Relaxed point defects in RuMg9TlRb3F30N6H24 (P1)

Each is one defect in a periodic cell, named by the atoms that it adds and removes. Nearby atoms may have rearranged, and its site needn't be the most stable one. Unless it was free, the lattice is the bulk crystal's, which may come from another functional.

N in place of one Rb atom (F30H24Mg9N7Rb2RuTl, charge -5, atomic moments summing to 0.9 μB), loosely relaxed in r2SCAN:
74
Lattice="-9.0809 0.0205 0.0152 1.8297 0.7907 -8.8767 3.6515 -8.3551 -0.0065" pbc="T T T"
H -3.059 -4.191 -8.321
F -1.909 -1.832 -7.956
Ru -2.855 -7.458 -7.941
F 4.29 -6.023 -7.915
H 1.696 -2.312 -7.948
Mg -0.09 -6.55 -7.844
F 1.711 -5.295 -7.567
N -4.844 0.006 -7.649
H 3.32 -7.206 -7.299
H -1.08 -0.359 -7.275
Mg 3.504 -4.428 -7.133
H -4.893 -0.823 -7.038
F 1.443 -0.587 -6.969
F -0.964 -4.345 -6.935
F -3.722 -3.643 -6.652
N -0.899 0.488 -6.726
H 1.873 -7.436 -6.428
F 2.697 -2.894 -6.171
Mg -1.926 -2.772 -6.213
F 0.297 -6.859 -5.966
H -0.346 0.238 -5.902
H 0.254 -4.38 -5.77
Tl -2.732 -6.175 -5.703
F -0.166 -2.047 -5.605
F 3.454 -5.422 -5.344
Mg 1.713 -1.323 -5.284
F -2.815 -1.218 -5.32
H 1.706 -5.029 -5.233
N 0.836 -4.585 -4.938
H -5.184 -2.874 -4.886
F -5.56 -0.477 -4.762
Mg -3.695 0.308 -4.469
H 1.057 -3.738 -4.398
F -1.982 -3.607 -4.372
F 0.767 0.322 -4.443
H 0.325 -5.239 -4.341
H -3.818 -3.553 -4.189
F 1.793 -7.266 -3.955
N -4.694 -3.056 -4.002
F 1.746 -2.342 -3.672
Mg 3.568 -6.353 -3.595
F -0.799 -6.443 -3.532
H -4.465 -2.17 -3.537
H -5.318 -3.612 -3.397
H -6.069 -0.035 -3.177
F -3.771 -5.524 -2.955
Rb -1.016 -1.363 -2.995
Mg -1.895 -4.761 -2.751
F 2.615 -4.765 -2.75
F -3.782 -0.742 -2.764
F -0.043 -4.024 -2.525
N -2.759 -8.104 -2.264
H -3.194 -7.182 -2.315
F 3.532 -7.176 -1.903
F -2.878 -3.215 -1.858
H -7.127 -0.442 -1.881
H -1.991 -8.057 -1.592
Mg 1.486 -3.241 -1.494
F -5.553 -2.553 -1.365
F -8.067 -1.418 -1.374
Rb 0.928 -6.643 -1.327
F -1.669 -5.591 -1.071
H -5.003 -5.798 -0.902
Mg -3.819 -1.74 -0.873
H -5.005 -4.098 -0.85
F -2.115 -0.956 -0.552
H -3.609 -5.009 -0.508
N -4.627 -4.956 -0.432
H -1.08 -2.51 -0.21
F -4.483 0.016 -0.242
F -3.386 -6.997 -0.105
H -0.933 -4.144 -0.071
F 1.932 -4.42 -0.016
N -0.42 -3.267 -0.027

N in place of one Mg atom (F30H24Mg8N7Rb3RuTl, charge -1, atomic moments summing to 1.5 μB), loosely relaxed in r2SCAN:
74
Lattice="-9.0809 0.0205 0.0152 1.8297 0.7907 -8.8767 3.6515 -8.3551 -0.0065" pbc="T T T"
Ru -3.611 -7.545 -8.767
F -5.446 -3.271 -8.843
H 1.681 -1.934 -8.671
H -2.932 -4.167 -8.417
N 0.905 -2.546 -8.417
F -1.701 -6.713 -8.347
H 1.234 -3.511 -8.312
F 4.488 -5.876 -7.988
Mg 0.029 -5.917 -7.943
F -1.784 -1.709 -7.948
F 1.814 -5.069 -7.623
H 0.508 -2.24 -7.522
Rb -4.508 -0.937 -7.53
H 3.334 -7.074 -7.307
Mg -5.437 -4.248 -7.16
H -0.96 -0.269 -7.187
F -0.83 -4.353 -7.042
F 1.862 -0.344 -7.003
F -3.562 -3.56 -6.764
N 2.844 -7.737 -6.699
H 1.926 -7.357 -6.449
F 0.119 -6.994 -6.196
Mg -1.809 -2.797 -6.202
F -6.282 -2.748 -6.18
H -0.221 0.464 -5.851
H 0.559 -4.311 -5.75
F 0.005 -2.068 -5.809
Tl -3.01 -6.192 -5.584
F 3.604 -5.253 -5.554
Mg 1.806 -1.313 -5.312
F -2.774 -1.242 -5.3
H 1.997 -4.939 -5.127
N 1.053 -4.578 -4.891
H -5.042 -2.963 -4.823
F -5.505 -0.47 -4.801
F 0.881 0.194 -4.586
Mg -3.784 0.291 -4.478
H 0.468 -5.267 -4.402
F -1.789 -3.741 -4.407
F 1.837 -7.479 -4.258
H 1.184 -3.755 -4.291
H -3.627 -3.534 -4.122
N -4.554 -3.139 -3.94
N 2.726 -6.534 -3.64
F -0.669 -6.352 -3.576
F 1.784 -2.23 -3.541
H -5.132 -3.806 -3.381
H -4.435 -2.258 -3.434
Rb -0.851 -1.384 -3.053
H -6.16 -0.184 -3.072
F -3.321 -5.556 -3.045
F -3.642 -0.604 -2.685
Mg -1.674 -4.717 -2.632
H -3.067 -7.048 -2.521
F -6.283 -4.514 -2.5
N -2.797 -8.019 -2.246
F 0.056 -3.934 -2.191
H -7.268 -0.11 -1.82
Mg -7.226 -3.101 -1.716
F -2.648 -3.129 -1.705
H -2.04 -8.014 -1.553
F -5.384 -7.313 -1.624
Rb 0.983 -6.514 -1.308
F -5.424 -2.298 -1.277
H -4.875 -5.842 -0.989
H -4.785 -4.176 -1.014
Mg -3.653 -1.561 -0.872
F -1.742 -5.7 -0.844
F -8.129 -1.595 -0.846
H -3.447 -5.088 -0.581
N -4.467 -5.014 -0.521
F -1.897 -0.777 -0.463
H -1.637 -3.292 -0.28
F -0.905 -8.278 -0.052

N in place of one Mg atom (F30H24Mg8N7Rb3RuTl, charge -3), loosely relaxed in r2SCAN:
74
Lattice="-9.0809 0.0205 0.0152 1.8297 0.7907 -8.8767 3.6515 -8.3551 -0.0065" pbc="T T T"
Ru 5.447 -7.564 -8.772
H 1.649 -1.931 -8.749
H -2.935 -4.132 -8.53
F -1.725 -6.691 -8.401
N 0.889 -2.536 -8.428
H 1.234 -3.491 -8.279
Mg 0.049 -5.939 -7.991
F -4.554 -5.81 -8.038
F -1.825 -1.801 -7.982
F 1.823 -5.049 -7.68
Rb -4.499 -0.91 -7.553
H 0.517 -2.194 -7.534
H 3.248 -7.249 -7.288
Mg -5.419 -4.27 -7.231
F -0.784 -4.342 -7.109
F -7.21 -0.261 -6.917
F -3.549 -3.506 -6.836
H 1.802 -7.499 -6.577
N 2.8 -7.616 -6.455
H -0.679 -0.26 -6.461
F -6.262 -2.729 -6.346
F -0.03 -6.98 -6.239
Mg -1.775 -2.784 -6.234
F 0.077 -2.115 -5.855
Tl -2.765 -6.051 -5.76
H 0.478 -4.688 -5.593
F -5.382 -4.973 -5.499
Mg 1.912 -1.421 -5.347
F -2.783 -1.274 -5.315
H 2.156 -4.79 -5.227
N 1.179 -4.797 -4.857
H -4.738 -2.937 -4.908
F -5.462 -0.492 -4.891
H 3.552 -6.824 -4.627
Mg -3.751 0.341 -4.451
H 1.099 -5.72 -4.394
F -1.649 -3.681 -4.447
F 0.755 -0.163 -4.415
N -4.59 -7.047 -4.302
H 1.092 -4.043 -4.176
F 1.539 -7.276 -3.91
N -4.599 -3.08 -3.912
H -3.906 -3.846 -3.741
F -0.9 -6.348 -3.559
F 1.753 -2.317 -3.592
H -5.459 -3.488 -3.506
H -4.334 -2.209 -3.446
H -4.392 -6.963 -3.307
F -3.407 -5.197 -3.135
Rb -1.043 -1.333 -3.004
Mg -1.66 -4.717 -2.705
F -3.736 -0.703 -2.652
H -5.904 -0.288 -2.734
F -6.395 -4.573 -2.585
N -2.917 -8.022 -2.299
F 0.021 -3.912 -2.185
H -2.37 -7.294 -1.859
Mg -7.255 -3.117 -1.755
F 3.524 -7.334 -1.655
F -2.654 -3.111 -1.66
H -6.997 -0.182 -1.533
Rb 0.957 -6.546 -1.407
F -5.453 -2.385 -1.258
H -4.83 -4.281 -1.193
H -4.929 -5.933 -1.019
F -1.762 -5.673 -0.885
F 0.88 -1.681 -0.829
Mg -3.706 -1.552 -0.803
H -3.481 -5.146 -0.713
N -4.499 -5.067 -0.632
F -1.918 -0.786 -0.435
H -1.681 -3.322 -0.267
F -0.906 -8.288 -0.003
F -7.27 -4.085 -0.028

N in place of one Mg atom (F30H24Mg8N7Rb3RuTl, charge -2, atomic moments summing to 0.7 μB), loosely relaxed in r2SCAN:
74
Lattice="-9.0809 0.0205 0.0152 1.8297 0.7907 -8.8767 3.6515 -8.3551 -0.0065" pbc="T T T"
F -5.452 -3.26 -8.863
Ru -3.59 -7.542 -8.762
H 1.648 -1.906 -8.682
H -2.934 -4.178 -8.485
F -1.687 -6.71 -8.379
N 0.899 -2.547 -8.413
H 1.27 -3.496 -8.293
F 4.508 -5.868 -8.022
Mg 0.046 -5.914 -7.94
F -1.76 -1.68 -7.926
F 1.826 -5.054 -7.601
H 0.489 -2.245 -7.523
Rb -4.51 -0.92 -7.535
H 3.41 -7.038 -7.251
Mg -5.416 -4.226 -7.194
F -0.807 -4.337 -7.063
H -0.942 -0.197 -7.067
F 1.849 -0.35 -7.009
F -3.528 -3.553 -6.867
N 2.891 -7.652 -6.618
H 1.992 -7.229 -6.375
F 0.084 -6.981 -6.221
Mg -1.81 -2.808 -6.212
F -6.273 -2.725 -6.209
H 0.62 -4.378 -5.751
F 0.005 -2.06 -5.8
H 3.445 -7.784 -5.745
F -5.308 -5.127 -5.573
Tl -3.048 -6.19 -5.546
F -2.899 -1.376 -5.344
Mg 1.817 -1.309 -5.319
H 2.048 -5.025 -5.015
N 1.109 -4.582 -4.876
H -5.014 -2.957 -4.83
F -5.501 -0.477 -4.8
F 0.949 0.195 -4.556
Mg -3.779 0.29 -4.466
F 1.756 -7.778 -4.374
F -1.772 -3.74 -4.411
H 0.55 -5.239 -4.32
H 1.245 -3.725 -4.332
H -3.625 -3.539 -4.112
N -4.547 -3.133 -3.938
N 2.307 -6.501 -3.703
F -0.753 -6.371 -3.556
F 1.799 -2.215 -3.541
H -5.143 -3.801 -3.389
H -4.415 -2.249 -3.441
F -3.315 -5.528 -3.045
Rb -0.846 -1.36 -3.037
H -6.231 -0.211 -3.047
F -3.689 -0.648 -2.656
H -3.017 -7.01 -2.568
Mg -1.649 -4.727 -2.648
F -6.246 -4.475 -2.5
N -2.818 -7.988 -2.246
F 0.062 -3.924 -2.192
H -7.335 0.035 -1.811
Mg -7.22 -3.092 -1.723
F -2.647 -3.141 -1.692
H -2.064 -8.016 -1.553
F -5.394 -7.359 -1.632
Rb 0.972 -6.527 -1.277
F -5.439 -2.275 -1.246
H -4.844 -4.308 -1.146
H -4.872 -5.95 -1.006
Mg -3.658 -1.564 -0.851
F -1.74 -5.692 -0.843
F -8.144 -1.621 -0.822
H -3.461 -5.125 -0.662
N -4.48 -5.081 -0.587
F -1.889 -0.798 -0.425
H -1.648 -3.335 -0.274
F -0.908 -8.276 -0.039

N in place of one Ru atom (F30H24Mg9N7Rb3Tl, charge +1), loosely relaxed in r2SCAN:
74
Lattice="-9.0809 0.0205 0.0152 1.8297 0.7907 -8.8767 3.6515 -8.3551 -0.0065" pbc="T T T"
F -5.319 -3.514 -8.82
N -3.534 -7.402 -8.621
F -2.198 -6.905 -8.492
H 1.373 -3.396 -8.46
N 0.972 -2.459 -8.512
H -2.998 -4.152 -8.395
F -4.256 -6.269 -8.148
Mg 0.262 -5.825 -7.905
F -1.829 -1.796 -7.929
F 2.005 -5.109 -7.573
H 0.638 -2.183 -7.582
H 3.022 -7.276 -7.482
Rb -4.474 -0.998 -7.544
F -7.244 0.133 -7.45
F -0.795 -4.373 -7.054
H -1.204 -0.404 -7.097
Mg -5.48 -4.125 -6.971
F -3.586 -3.629 -6.679
N -0.989 0.524 -6.704
H 1.798 -7.417 -6.349
F 0.045 -6.94 -6.253
Mg -1.772 -2.759 -6.18
F -6.332 -2.589 -6.165
H -0.308 0.449 -5.938
F 0.083 -1.953 -5.829
H 0.368 -4.331 -5.678
Tl -2.599 -6.057 -5.541
F 3.643 -5.339 -5.429
F -2.728 -1.211 -5.307
H 1.809 -5.016 -5.133
Mg 1.797 -1.282 -5.081
N 0.924 -4.584 -4.853
H -4.955 -2.687 -4.812
F -5.507 -0.358 -4.847
F 0.885 0.394 -4.605
F -1.79 -3.748 -4.411
Mg -3.606 0.363 -4.429
H 0.386 -5.252 -4.288
H 1.127 -3.75 -4.29
H -3.571 -3.382 -4.168
F 1.832 -7.168 -4.071
N -4.477 -2.954 -3.95
Mg 3.644 -6.321 -3.685
F -0.84 -6.358 -3.557
F 1.779 -2.295 -3.48
H -5.073 -3.608 -3.424
H -4.3 -2.102 -3.399
F -3.535 -5.579 -3.174
H -5.997 -0.131 -3.002
Rb -0.884 -1.32 -2.909
F -6.283 -4.72 -2.769
F -3.722 -0.64 -2.679
Mg -1.768 -4.772 -2.598
H -3.326 -7.333 -2.299
F 0.035 -4.07 -2.166
N -6.452 0.156 -2.131
F -5.366 -7.123 -1.944
H -7.093 -0.579 -1.788
Mg 1.872 -3.341 -1.745
F -2.687 -3.211 -1.718
H -2.071 -8.053 -1.426
Rb 0.993 -6.636 -1.403
F -5.4 -2.494 -1.296
H -4.918 -5.768 -1.023
H -4.725 -4.094 -0.928
F -8.006 -1.785 -0.863
Mg -3.694 -1.628 -0.872
F -1.832 -5.771 -0.8
H -3.47 -5.109 -0.489
N -4.489 -4.991 -0.484
F -2.073 -0.783 -0.396
H -1.647 -3.256 -0.298
F -1.06 -8.271 -0.002
H -0.141 -2.603 -0.014

N in place of one Ru atom (F30H24Mg9N7Rb3Tl, charge -1), loosely relaxed in r2SCAN:
74
Lattice="-9.0809 0.0205 0.0152 1.8297 0.7907 -8.8767 3.6515 -8.3551 -0.0065" pbc="T T T"
H 1.347 -1.626 -8.626
N 1.51 -0.102 -8.639
H -3.036 -4.356 -8.38
H 1.553 -3.385 -8.448
N 0.893 -2.612 -8.421
F -1.552 -6.639 -8.292
Mg 0.131 -5.883 -7.975
F -1.8 -1.702 -7.943
F 4.416 -5.82 -7.792
F 1.839 -5.059 -7.55
Rb -4.594 -0.866 -7.646
H 0.471 -2.578 -7.492
H 3.308 -6.964 -7.167
H -1.126 -0.117 -7.181
Mg -5.457 -4.225 -7.072
F 1.511 -0.125 -7.084
F -0.84 -4.279 -7.017
F -3.603 -3.483 -6.682
N 2.728 -7.638 -6.63
H 1.836 -7.221 -6.344
F 0.137 -6.918 -6.188
Mg -1.825 -2.701 -6.185
F -6.298 -2.627 -6.228
Tl -2.714 -6.147 -6.053
H -0.395 0.439 -5.792
H 0.32 -4.395 -5.716
F 0.005 -1.967 -5.744
F 3.565 -5.24 -5.322
F -2.737 -1.158 -5.303
Mg 1.809 -1.235 -5.257
H 1.808 -4.972 -5.157
N 0.898 -4.58 -4.887
H -4.991 -2.73 -4.867
F -5.465 -0.353 -4.865
F 0.904 0.386 -4.54
Mg 0.057 -7.937 -4.444
F -1.838 -3.717 -4.422
H 1.073 -3.709 -4.374
H 0.399 -5.245 -4.287
H -3.592 -3.402 -4.218
F 1.85 -7.162 -4.013
N -4.491 -2.955 -4.003
Mg -5.385 -6.289 -3.655
F 1.85 -2.313 -3.654
F -0.806 -6.363 -3.539
H -4.305 -2.092 -3.482
H -5.074 -3.59 -3.445
F -3.557 -5.528 -3.161
H -6.011 0.029 -3.106
Rb -0.824 -1.336 -2.99
Mg -1.769 -4.782 -2.685
F -6.282 -4.736 -2.742
F -3.599 -0.65 -2.633
H -3.277 -7.238 -2.262
F 0.042 -4.028 -2.258
N -2.725 -8.095 -2.185
F -5.382 -7.194 -1.985
Mg 1.88 -3.314 -1.836
H -6.995 -0.501 -1.797
F -2.655 -3.165 -1.731
H -1.951 -7.943 -1.536
Rb 1.091 -6.606 -1.294
F -5.345 -2.573 -1.339
F -7.82 -1.639 -1.191
H -4.933 -6.036 -0.939
F -1.759 -5.721 -0.893
H -4.797 -4.331 -0.948
Mg -3.701 -1.687 -0.882
H -3.511 -5.298 -0.477
N -4.53 -5.193 -0.466
H -1.671 -3.575 -0.231
F -1.809 -0.782 -0.173
F -4.447 0.004 -0.06
F 1.824 -4.163 -0.019

N in place of one Ru atom (F30H24Mg9N7Rb3Tl, charge -3), loosely relaxed in r2SCAN:
74
Lattice="-9.0809 0.0205 0.0152 1.8297 0.7907 -8.8767 3.6515 -8.3551 -0.0065" pbc="T T T"
F -1.611 -6.646 -8.3
H -2.988 -4.312 -8.343
H -7.046 0.346 -8.123
Mg 0.08 -5.892 -7.983
H 1.56 -2.615 -7.924
F -1.806 -1.784 -7.929
F 4.394 -5.887 -7.816
F 1.824 -5.128 -7.558
Rb -4.465 -0.986 -7.645
H -1.102 -0.142 -7.308
H 3.333 -7.022 -7.194
N -6.935 0.022 -7.159
F -0.791 -4.3 -7.06
Mg 3.608 -4.305 -7.121
F 0.896 -0.837 -7.05
N 2.691 -7.683 -6.71
F -3.612 -3.525 -6.675
H 1.79 -7.254 -6.486
F 0.11 -6.968 -6.198
F -6.29 -2.752 -6.163
Mg -1.786 -2.772 -6.173
Tl -2.778 -6.222 -5.986
H 0.373 -4.382 -5.779
H -0.505 0.361 -5.844
F -0.108 -2.133 -5.414
F 3.549 -5.321 -5.322
Mg 1.778 -1.253 -5.297
F -2.749 -1.188 -5.315
H 1.818 -5.026 -5.194
N 0.925 -4.597 -4.939
H -5.088 -2.842 -4.842
F -5.457 -0.422 -4.772
F 0.842 0.364 -4.503
F -1.949 -3.766 -4.418
H 1.115 -3.733 -4.419
Mg -3.628 0.369 -4.44
H 0.388 -5.229 -4.34
H -3.654 -3.447 -4.192
F 1.821 -7.197 -4.007
N -4.558 -3.005 -3.981
F -0.832 -6.414 -3.552
Mg 3.645 -6.344 -3.634
F 1.846 -2.305 -3.616
H -4.38 -2.109 -3.515
H -5.124 -3.602 -3.368
F -3.612 -5.61 -3.127
H -6.005 -0.087 -3.072
Rb -0.852 -1.367 -2.883
Mg -1.815 -4.815 -2.727
F 2.734 -4.767 -2.73
F -3.684 -0.68 -2.708
F 0.034 -4.129 -2.505
H -3.231 -7.26 -2.309
N -6.391 0.209 -2.172
F -5.43 -7.183 -1.92
F -2.749 -3.274 -1.842
H -7.056 -0.514 -1.77
Mg 1.689 -3.33 -1.717
H -1.983 -8.023 -1.5
Rb 1.031 -6.66 -1.277
F -5.361 -2.569 -1.326
F -7.841 -1.562 -1.109
H -4.922 -5.991 -0.897
F -1.793 -5.789 -0.941
H -4.84 -4.288 -0.907
Mg -3.646 -1.738 -0.902
H -3.499 -5.207 -0.496
F -2.034 -0.864 -0.514
N -4.518 -5.143 -0.442
H -1.096 -4.183 -0.184
F -0.916 -8.333 -0.063
H -1.075 -2.56 -0.145
F -7.038 -4.267 -0.012
N -0.501 -3.386 -0.031

N in place of one Ru atom (F30H24Mg9N7Rb3Tl, charge -2, atomic moments summing to 0.7 μB), loosely relaxed in r2SCAN:
74
Lattice="-9.0809 0.0205 0.0152 1.8297 0.7907 -8.8767 3.6515 -8.3551 -0.0065" pbc="T T T"
H 1.826 -2.959 -8.683
N 1.035 0.144 -8.746
H 1.105 -0.937 -8.593
H -3.047 -4.36 -8.363
N 0.967 -2.482 -8.433
F -1.554 -6.623 -8.306
Mg 0.133 -5.865 -7.968
F -1.791 -1.687 -7.968
F -4.623 -5.735 -7.778
Rb -4.628 -0.878 -7.625
F 1.861 -5.125 -7.519
H 0.725 -2.737 -7.483
H 3.446 -7.039 -7.239
H -1.005 -0.2 -7.213
F -0.821 -4.289 -7.021
Mg -5.475 -4.23 -7.049
F -7.086 -0.173 -6.751
N 2.864 -7.702 -6.691
F -3.599 -3.453 -6.694
H 1.974 -7.269 -6.416
F 0.18 -6.957 -6.203
Mg -1.796 -2.715 -6.213
Tl -2.742 -6.24 -6.067
F -6.266 -2.724 -6.105
H -0.251 0.396 -5.846
H 0.321 -4.398 -5.721
F 0.004 -1.979 -5.694
F 3.561 -5.293 -5.304
F -2.709 -1.161 -5.322
H 1.795 -5.004 -5.162
Mg -7.243 -1.212 -5.21
N 0.897 -4.588 -4.891
H -5.042 -2.82 -4.844
F -5.41 -0.397 -4.706
F -1.843 -3.727 -4.425
H 1.091 -3.715 -4.39
Mg -3.597 0.406 -4.438
F 0.861 0.374 -4.437
H 0.381 -5.234 -4.283
H -3.586 -3.422 -4.243
F 1.836 -7.17 -4.003
N -4.485 -2.99 -4
Mg -5.41 -6.309 -3.624
F 1.836 -2.31 -3.603
F -0.798 -6.352 -3.536
H -4.299 -2.096 -3.53
H -5.019 -3.612 -3.386
F -3.577 -5.577 -3.129
Rb -0.829 -1.383 -3.072
H -6.024 -0.087 -3.011
Mg -1.796 -4.787 -2.686
F -6.307 -4.73 -2.721
F -3.663 -0.671 -2.68
H -3.245 -7.236 -2.281
F 0.025 -4.034 -2.282
N -2.779 -8.133 -2.128
F -5.441 -7.183 -1.938
Mg 1.833 -3.282 -1.823
F -2.752 -3.223 -1.802
H -7.122 -0.469 -1.741
H -2.035 -8.015 -1.433
Rb 1.032 -6.535 -1.284
F -5.42 -2.559 -1.339
F -7.947 -1.654 -1.107
H -4.94 -6.048 -0.916
F -1.772 -5.74 -0.908
H -4.825 -4.347 -0.941
Mg -3.756 -1.723 -0.927
F -2.026 -0.779 -0.744
H -3.52 -5.284 -0.469
N -4.54 -5.197 -0.45
H -1.593 -3.629 -0.161
F -4.499 -0.001 -0.074
F -7.245 -4.145 0.001

N in place of one H atom (F30H23Mg9N7Rb3RuTl, charge +2), loosely relaxed in r2SCAN:
74
Lattice="-9.0809 0.0205 0.0152 1.8297 0.7907 -8.8767 3.6515 -8.3551 -0.0065" pbc="T T T"
H 1.606 -2.023 -8.707
F -1.691 -6.727 -8.377
H -2.953 -4.068 -8.346
N 0.892 -2.638 -8.306
F -4.366 -6.051 -8.163
H 1.273 -3.582 -8.21
F -1.743 -1.711 -7.974
Mg 0.094 -5.889 -7.9
F 1.903 -5.149 -7.575
Rb -4.464 -1.03 -7.504
H 3.205 -7.143 -7.383
H 0.609 -2.309 -7.374
F -7.117 -0.085 -7.348
H -1.138 -0.309 -7.173
Mg -5.428 -4.265 -7.101
F -0.832 -4.364 -7.001
F -3.56 -3.62 -6.721
N -0.906 0.585 -6.716
H 1.877 -7.34 -6.383
F 0.048 -6.966 -6.181
Mg -1.778 -2.773 -6.197
F -6.278 -2.701 -6.17
Tl -2.722 -6.131 -5.918
H -0.269 0.419 -5.923
F 0.06 -1.98 -5.787
H 0.282 -4.423 -5.625
F 3.637 -5.377 -5.435
H 1.87 -4.873 -5.291
F -2.726 -1.245 -5.329
Mg -7.242 -1.234 -5.19
N 0.978 -4.571 -4.883
H -5.026 -2.794 -4.853
F -5.511 -0.368 -4.753
F 0.828 0.391 -4.592
Mg -3.64 0.278 -4.479
F -1.85 -3.795 -4.37
H 1.14 -3.707 -4.351
H 0.666 -5.308 -4.256
H -3.583 -3.388 -4.226
F 1.708 -7.146 -4.003
N -4.508 -3.005 -3.993
Mg 3.554 -6.394 -3.725
H -5.07 -3.676 -3.451
F 1.806 -2.279 -3.523
H -4.377 -2.145 -3.45
F -1.306 -6.446 -3.397
H -2.46 -6.345 -3.321
Rb -0.918 -1.396 -3.185
F -3.468 -5.835 -3.117
F -6.226 -4.756 -2.766
H -5.973 -0.218 -2.751
F -3.707 -0.609 -2.654
Mg -1.732 -4.554 -2.506
F 0.079 -4.013 -2.235
N -7.667 -0.083 -1.864
F 3.33 -7.109 -1.809
Mg -7.176 -3.299 -1.783
N -6.449 -0.056 -1.836
F -2.702 -3.106 -1.705
Rb 0.784 -6.539 -1.357
F -5.42 -2.407 -1.293
H -5.814 0.048 -0.991
H -5.113 -5.577 -0.945
H -4.645 -3.986 -0.868
Mg -3.636 -1.576 -0.886
F -1.86 -5.685 -0.82
F 0.818 -1.881 -0.745
F -1.658 -0.731 -0.563
H -3.524 -5.206 -0.54
N -4.507 -4.914 -0.457
Ru -8.877 0.038 -0.224
F -0.933 -8.321 -0.021
F -7.191 -4.235 -0.013
H -1.755 -3.44 -0.04

N in place of one H atom (F30H23Mg9N7Rb3RuTl, charge -2), loosely relaxed in r2SCAN:
74
Lattice="-9.0809 0.0205 0.0152 1.8297 0.7907 -8.8767 3.6515 -8.3551 -0.0065" pbc="T T T"
H 1.502 -2.131 -8.685
H -2.899 -4.163 -8.28
N 0.673 -2.653 -8.306
F -1.565 -6.489 -8.156
H 1.01 -3.58 -8.056
Mg 0.16 -5.906 -7.946
F -1.822 -1.683 -7.943
F 4.44 -5.923 -7.841
F 1.853 -5.053 -7.565
Rb -4.521 -0.819 -7.552
H 0.334 -2.193 -7.464
H 3.453 -7.055 -7.266
H -0.97 -0.21 -7.24
Mg -5.405 -4.272 -7.137
F -0.817 -4.291 -6.958
F 1.79 -0.224 -6.921
N 2.864 -7.714 -6.709
F -3.587 -3.521 -6.677
H 1.967 -7.298 -6.441
F 0.232 -6.919 -6.177
F -6.252 -2.721 -6.214
Mg -1.84 -2.737 -6.206
Tl -2.795 -6.273 -6.042
H -0.256 0.404 -5.858
F -0.035 -1.964 -5.76
H 0.298 -4.378 -5.679
F 3.565 -5.295 -5.357
F -2.773 -1.16 -5.352
Mg 1.825 -1.207 -5.317
H 1.798 -4.99 -5.205
N 0.922 -4.567 -4.883
H -5.057 -2.792 -4.885
F -5.432 -0.362 -4.815
F -1.887 -3.765 -4.452
F 4.487 -7.955 -4.429
Mg 0.045 -7.914 -4.448
H 1.163 -3.697 -4.385
H 0.442 -5.207 -4.246
H -3.643 -3.422 -4.226
F 1.841 -7.151 -3.982
N -4.538 -2.967 -4.017
F 1.805 -2.312 -3.714
Mg -5.433 -6.243 -3.628
F -0.819 -6.331 -3.543
H -4.359 -2.081 -3.535
H -5.116 -3.581 -3.424
Rb -1.009 -1.463 -3.282
F -3.596 -5.51 -3.118
H -6.058 0.016 -3.149
F -6.312 -4.627 -2.774
Mg -1.776 -4.757 -2.681
F -3.679 -0.618 -2.713
H -3.254 -7.13 -2.376
F 0.03 -3.974 -2.295
N -2.763 -8.022 -2.246
F -5.486 -6.952 -1.834
F -2.673 -3.188 -1.764
Mg -7.178 -3.063 -1.755
H -1.969 -7.872 -1.616
N -7.246 -0.721 -1.574
Rb 0.988 -6.525 -1.321
F -5.255 -2.565 -1.312
F -1.75 -5.719 -0.887
Mg -3.627 -1.58 -0.91
H -4.954 -5.802 -0.824
H -4.691 -4.136 -0.845
Ru 0.278 -0.465 -0.817
F -1.913 -0.763 -0.56
H -3.444 -5.219 -0.451
N -4.444 -5.02 -0.38
F 0.837 -2.391 -0.275
F -0.861 -8.284 -0.074
F -6.996 -4.351 -0.067
H -1.875 -3.499 -0.148

N in place of one H atom (F30H23Mg9N7Rb3RuTl, charge -4), loosely relaxed in r2SCAN:
74
Lattice="-9.0809 0.0205 0.0152 1.8297 0.7907 -8.8767 3.6515 -8.3551 -0.0065" pbc="T T T"
F -5.421 -3.34 -8.858
H 1.728 -3.041 -8.779
N 0.871 -2.549 -8.569
F -1.311 -6.854 -8.459
H -3.074 -3.687 -8.515
H -3.681 -6.178 -8.389
Mg -0.128 -5.307 -8.284
F -1.808 -1.758 -7.915
F 3.757 -5.838 -7.618
H 0.791 -2.494 -7.562
Rb -4.442 -0.936 -7.608
F 1.536 -4.82 -7.368
H 3.122 -7.036 -7.154
H -1.122 -0.289 -7.243
Mg 3.403 -4.156 -7.026
F -7.105 -0.241 -7.021
F -0.981 -4.329 -6.781
N -1.06 0.549 -6.663
F -3.722 -3.455 -6.586
H 1.632 -7.464 -6.483
Tl -2.844 -6.118 -6.207
Mg -1.832 -2.72 -6.15
F 0.084 -7.019 -6.116
F -6.262 -2.595 -6.082
H -0.588 0.325 -5.79
H 0.368 -4.473 -5.712
F 0.016 -1.942 -5.715
F -2.732 -1.161 -5.281
Mg -7.245 -1.122 -5.297
F 3.501 -5.184 -5.222
H 1.752 -5.028 -4.954
N 0.835 -4.595 -4.808
H -4.962 -2.76 -4.824
F -5.443 -0.342 -4.757
F 4.534 -7.944 -4.584
Mg 0.053 -7.895 -4.409
F -1.865 -3.661 -4.417
H 0.977 -3.691 -4.356
H 0.229 -5.191 -4.22
H -3.505 -3.334 -4.172
F 1.933 -7.174 -3.989
N -4.436 -2.931 -3.966
Mg -5.303 -6.316 -3.632
F -0.814 -6.325 -3.609
F 1.866 -2.232 -3.635
H -4.289 -2.055 -3.458
H -4.965 -3.581 -3.385
F -3.532 -5.584 -3.344
Rb -0.782 -1.39 -3.091
H -5.906 0.129 -3.072
F -6.261 -4.746 -2.758
F -3.566 -0.552 -2.71
Mg -1.926 -4.804 -2.352
F 0.108 -3.988 -2.302
N -2.561 -8.103 -2.108
F -2.631 -2.928 -2.06
F -5.15 -7.416 -2.022
H -3.064 -7.218 -2.011
Mg -7.152 -3.287 -1.825
H -6.852 -0.506 -1.828
H -1.753 -8.111 -1.461
F -5.347 -2.4 -1.415
Rb 1.397 -6.643 -1.316
H -5.072 -4.617 -1.232
F -1.04 -6.044 -1.091
F -7.911 -1.745 -1.123
Mg -3.509 -1.678 -0.909
N -3.213 -5.05 -0.606
F -1.709 -0.786 -0.512
N -4.643 -5.056 -0.43
H -2.891 -4.136 -0.297
F -4.33 -0.154 -0.123
Ru -5.103 -8.325 -0.048
H -0.83 -2.388 -0.015
